Relaxed surfaces of Ga2HgGeP4 (Pmn21)

Miller indices refer to the conventional cell with roughly a = 7.8 Å, b = 6.7 Å, c = 6.5 Å. A slab's termination, or an adsorbate's site, needn't be the most stable one. Unless it was free, the lattice is the bulk crystal's, which may come from another functional.

A (110) slab (8 Ga, 4 Ge, 4 Hg and 16 P atoms), relaxed in r2SCAN:
32
Lattice="6.4474 0 0 0 10.3318 0 0 0 23.4358" pbc="T T F"
P 0.556 2.428 6.971
Hg 2.925 1.956 7.433
P 4.118 10.11 7.402
Ga 6.24 0.469 7.933
P 0.863 5.952 8.229
Ge 0.102 3.818 8.776
P 4.176 3.779 8.831
Ga 3.051 5.787 8.899
P 0.967 9.451 9.42
Ge 3.31 9.593 9.496
Ga 0.086 7.325 9.973
P 4.156 7.481 9.98
P 0.918 3.069 10.831
Ga 3.3 2.926 10.877
Hg 0.043 0.707 11.198
P 3.957 0.676 11.259
Hg 3.266 6.643 12.238
P 0.733 6.674 12.177
P 4.142 4.282 12.605
Ga 0.076 4.425 12.558
Ga 3.309 0.026 13.463
P 0.932 10.202 13.456
Ge 0.086 8.09 13.94
P 4.19 8.231 14.016
Ga 6.274 1.563 14.536
P 0.953 3.572 14.605
Ge 3.326 3.532 14.66
P 4.087 1.398 15.207
Ga 3.016 6.881 15.503
Hg 6.149 5.395 16.003
P 0.895 7.572 16.034
P 3.78 4.923 16.464

A (230) slab (24 Ga, 12 Ge, 12 Hg and 48 P atoms), relaxed in r2SCAN:
96
Lattice="6.4474 0 0 0 27.1107 0 0 0 25.8275" pbc="T T F"
P 4.101 0.368 6.933
P 0.553 3.029 7.036
P 0.885 23.156 7.026
P 4.192 20.855 7.201
Hg 2.931 2.517 7.421
Ga 6.22 0.931 7.601
Ge 6.354 21.25 7.735
Ga 3.101 22.835 7.658
P 3.711 17.287 8.728
P 0.954 26.442 8.817
P 0.856 6.268 8.939
P 4.1 10.519 8.905
Ge 3.296 26.562 8.881
P 0.595 13.154 8.991
Ga 0.069 24.278 8.996
P 4.148 24.39 8.962
P 4.17 4.031 9.121
Ge 0.097 4.069 9.066
Ga 3.354 19.557 9.058
P 0.932 19.76 9.058
Hg 2.993 12.703 9.417
Hg 6.053 17.52 9.353
Ga 6.236 11.057 9.546
Ga 3.045 5.997 9.568
P 0.962 9.468 10.783
P 3.944 0.509 10.872
Hg 0.029 0.554 10.915
P 0.903 2.933 10.934
Ga 0.083 7.27 10.928
Ge 3.307 9.618 10.867
Ga 3.295 16.438 10.874
Ga 3.282 2.798 10.961
P 4.154 7.448 10.952
Ge 0.055 14.128 11.018
P 4.125 20.745 10.989
Ga 0.05 20.86 11.018
Hg 3.253 23.12 11.026
P 0.726 23.151 11.005
P 4.157 14.233 11.099
P 0.917 16.291 11.086
Hg 0.028 10.684 12.826
P 0.955 19.636 12.812
P 4.128 3.804 12.907
Ga 0.063 3.891 12.911
P 3.943 10.695 12.865
Ga 3.286 12.995 12.917
P 0.904 13.081 12.92
P 4.113 17.524 12.856
Ge 3.306 19.688 12.884
Ge 0.082 24.308 12.944
Ga 3.266 26.552 12.876
P 0.72 6.19 12.962
Hg 3.252 6.202 13.001
Ga 0.042 17.445 12.952
P 4.178 24.361 13.016
P 0.89 26.472 12.971
P 4.141 0.594 14.741
P 0.933 2.653 14.728
Ge 3.279 2.758 14.809
P 3.95 20.845 14.822
Hg 0.029 20.877 14.801
Ga 3.274 23.136 14.81
P 0.901 23.251 14.839
P 0.93 9.437 14.876
Ga 3.307 9.616 14.899
P 4.127 13.953 14.893
Ga 0.058 14.088 14.867
Hg 3.253 16.332 14.912
Ga 0.072 0.447 14.954
Ge 0.083 7.268 14.96
P 4.186 7.418 15.045
P 0.721 16.377 14.955
Ga 3.012 5.829 16.282
Ga 6.269 10.888 16.26
Hg 6.217 4.183 16.41
Hg 2.83 26.477 16.475
P 0.946 12.854 16.706
P 3.819 3.732 16.836
Ge 3.32 12.816 16.761
Ga 3.293 19.719 16.831
P 4.156 24.236 16.77
Ga 0.13 24.439 16.769
P 0.877 6.367 16.922
P 4.08 10.617 16.888
Ge 0.072 17.435 16.947
P 0.924 19.607 16.865
P 4.178 17.554 17.01
P 0.487 26.71 17.1
Ge 3.13 22.747 18.092
Ga 2.997 15.955 18.226
Ga 6.324 21.162 18.169
Hg 6.155 14.368 18.406
P 0.968 23.141 18.626
P 3.777 13.856 18.791
P 4.108 20.841 18.801
P 0.877 16.517 18.894

A (100) slab (8 Ga, 4 Ge, 4 Hg and 16 P atoms), relaxed in r2SCAN with the first 16 atoms held:
32
Lattice="6.4474 0 0 0 6.7188 0 0 0 27.9714" pbc="T T F"
P 4.079 4.441 10.994
Ga 3.23 2.243 11.08
Ga 0.007 4.476 11.101
P 0.856 2.278 11.187
Ge 0.014 1.195 13.053
P 4.119 1.292 13.053
Hg 3.194 5.64 13.053
P 0.671 5.672 13.053
P 0.856 2.278 14.919
Ga 3.23 2.243 15.025
Ga 0.007 4.476 15.004
P 4.079 4.441 15.111
P 3.894 1.047 16.977
Hg 6.418 1.079 16.977
P 0.895 5.427 16.977
Ge 3.238 5.523 16.977
P 0.823 2.132 6.723
P 4.078 4.462 7.152
Ga 2.902 2.481 7.582
Ga 6.319 3.982 7.634
Hg 0.024 1.157 8.967
P 3.914 1.028 9.131
P 0.887 5.456 9.137
Ge 3.252 5.484 9.085
P 4.064 4.447 18.857
Ga 3.275 2.228 18.958
Ga 6.437 4.5 18.977
P 0.887 2.315 19.077
Ge 6.194 0.862 20.395
Hg 2.923 5.968 20.569
P 4.114 1.407 20.993
P 0.526 5.567 21.029

A (010) slab (8 Ga, 4 Ge, 4 Hg and 16 P atoms), relaxed in r2SCAN:
32
Lattice="6.4474 0 0 0 7.8487 0 0 0 25.4832" pbc="T T F"
P 3.692 0 6.765
P 4.149 3.924 7.228
Hg 6.033 0 7.446
Ge 6.285 3.924 7.797
Ga 3.344 1.85 8.164
Ga 3.344 5.999 8.164
P 0.924 2.009 8.302
P 0.924 5.839 8.302
P 4.117 1.869 10.431
P 4.117 5.98 10.431
Ga 0.042 1.95 10.542
Ga 0.042 5.899 10.542
P 0.952 0 11.501
Ge 3.302 0 11.528
Hg 3.24 3.924 11.605
P 0.721 3.924 11.698
P 3.945 0 13.786
Hg 0.016 0 13.879
Ge 0.078 3.924 13.955
P 4.176 3.924 13.983
Ga 3.266 1.974 14.942
Ga 3.266 5.875 14.942
P 0.894 2.055 15.052
P 0.894 5.794 15.052
P 4.147 1.915 17.181
P 4.147 5.934 17.181
Ga 0.12 2.074 17.319
Ga 0.12 5.774 17.319
Ge 3.061 0 17.686
Hg 2.81 3.924 18.037
P 0.925 0 18.256
P 0.468 3.924 18.718
